Relaxed crystal structures

Sc16CrGe15O56 (R-3m), relaxed in r2SCAN:
{"group": "R-3m", "cell": {"a": 13.589, "c": 16.649}, "sites": [["Sc", "3a", 0, 0, 0], ["Sc", "9e", 0.5, 0, 0], ["Sc", "18g", 0.2496, 0, 0.5], ["Sc", "18h", 0.0834, 0.9166, 0.1664], ["Cr", "3b", 0, 0, 0.5], ["Ge", "9d", 0.5, 0, 0.5], ["Ge", "18f", 0.25, 0, 0], ["Ge", "18h", 0.0834, 0.9166, 0.6669], ["O", "6c", 0, 0, 0.1249], ["O", "18h", 0.0689, 0.9311, 0.3063], ["O", "18h", 0.0697, 0.9303, 0.5562], ["O", "18h", 0.0977, 0.9023, 0.0273], ["O", "18h", 0.0977, 0.9023, 0.7774], ["O", "18h", 0.1667, 0.8333, 0.2084], ["O", "36i", 0.0286, 0.2644, 0.6396], ["O", "36i", 0.0288, 0.2643, 0.8894]]}

BiSc16Ge15O56 (R-3m), relaxed in r2SCAN:
{"group": "R-3m", "cell": {"a": 13.666, "c": 16.758}, "sites": [["Bi", "3a", 0, 0, 0], ["Sc", "3b", 0, 0, 0.5], ["Sc", "9d", 0.5, 0, 0.5], ["Sc", "18f", 0.2547, 0, 0], ["Sc", "18h", 0.0832, 0.9168, 0.6656], ["Ge", "9e", 0.5, 0, 0], ["Ge", "18g", 0.2494, 0, 0.5], ["Ge", "18h", 0.0852, 0.9148, 0.167], ["O", "6c", 0, 0, 0.3757], ["O", "18h", 0.068, 0.932, 0.8137], ["O", "18h", 0.0818, 0.9182, 0.054], ["O", "18h", 0.0967, 0.9033, 0.2775], ["O", "18h", 0.0974, 0.9026, 0.5278], ["O", "18h", 0.1643, 0.8357, 0.7101], ["O", "36i", 0.029, 0.2636, 0.3891], ["O", "36i", 0.0287, 0.2662, 0.1435]]}

Sc16InGe15O56 (R-3m), relaxed in r2SCAN:
{"group": "R-3m", "cell": {"a": 13.647, "c": 16.694}, "sites": [["Sc", "3a", 0, 0, 0], ["Sc", "9e", 0.5, 0, 0], ["Sc", "18g", 0.2517, 0, 0.5], ["Sc", "18h", 0.0832, 0.9168, 0.1664], ["In", "3b", 0, 0, 0.5], ["Ge", "9d", 0.5, 0, 0.5], ["Ge", "18f", 0.2491, 0, 0], ["Ge", "18h", 0.0845, 0.9155, 0.6667], ["O", "6c", 0, 0, 0.1248], ["O", "18h", 0.0684, 0.9316, 0.3108], ["O", "18h", 0.0786, 0.9214, 0.5546], ["O", "18h", 0.0974, 0.9026, 0.0278], ["O", "18h", 0.0971, 0.9029, 0.7772], ["O", "18h", 0.1651, 0.8349, 0.2096], ["O", "36i", 0.0291, 0.2637, 0.8892], ["O", "36i", 0.0286, 0.2659, 0.642]]}

Sc16Ge15MoO56 (R-3m), relaxed in r2SCAN:
{"group": "R-3m", "cell": {"a": 13.625, "c": 16.682}, "sites": [["Sc", "3a", 0, 0, 0], ["Sc", "9e", 0.5, 0, 0], ["Sc", "18g", 0.2523, 0, 0.5], ["Sc", "18h", 0.0832, 0.9168, 0.1667], ["Ge", "9d", 0.5, 0, 0.5], ["Ge", "18f", 0.2497, 0, 0], ["Ge", "18h", 0.0843, 0.9157, 0.6669], ["Mo", "3b", 0, 0, 0.5], ["O", "6c", 0, 0, 0.1249], ["O", "18h", 0.0686, 0.9314, 0.3087], ["O", "18h", 0.0746, 0.9254, 0.5553], ["O", "18h", 0.0974, 0.9026, 0.7774], ["O", "18h", 0.0976, 0.9024, 0.0275], ["O", "18h", 0.1658, 0.8342, 0.209], ["O", "36i", 0.0289, 0.2641, 0.8892], ["O", "36i", 0.0286, 0.2652, 0.641]]}

CoSc16Ge15O56 (R-3m), relaxed in r2SCAN:
{"group": "R-3m", "cell": {"a": 13.577, "c": 16.622}, "sites": [["Co", "3a", 0, 0, 0], ["Sc", "3b", 0, 0, 0.5], ["Sc", "9d", 0.5, 0, 0.5], ["Sc", "18f", 0.2484, 0, 0], ["Sc", "18h", 0.0835, 0.9165, 0.6661], ["Ge", "9e", 0.5, 0, 0], ["Ge", "18g", 0.25, 0, 0.5], ["Ge", "18h", 0.083, 0.917, 0.1666], ["O", "6c", 0, 0, 0.3751], ["O", "18h", 0.0689, 0.9311, 0.0551], ["O", "18h", 0.069, 0.931, 0.8063], ["O", "18h", 0.0976, 0.9024, 0.2772], ["O", "18h", 0.0977, 0.9023, 0.5274], ["O", "18h", 0.1666, 0.8334, 0.7084], ["O", "36i", 0.0287, 0.2641, 0.1389], ["O", "36i", 0.0289, 0.2643, 0.3895]]}
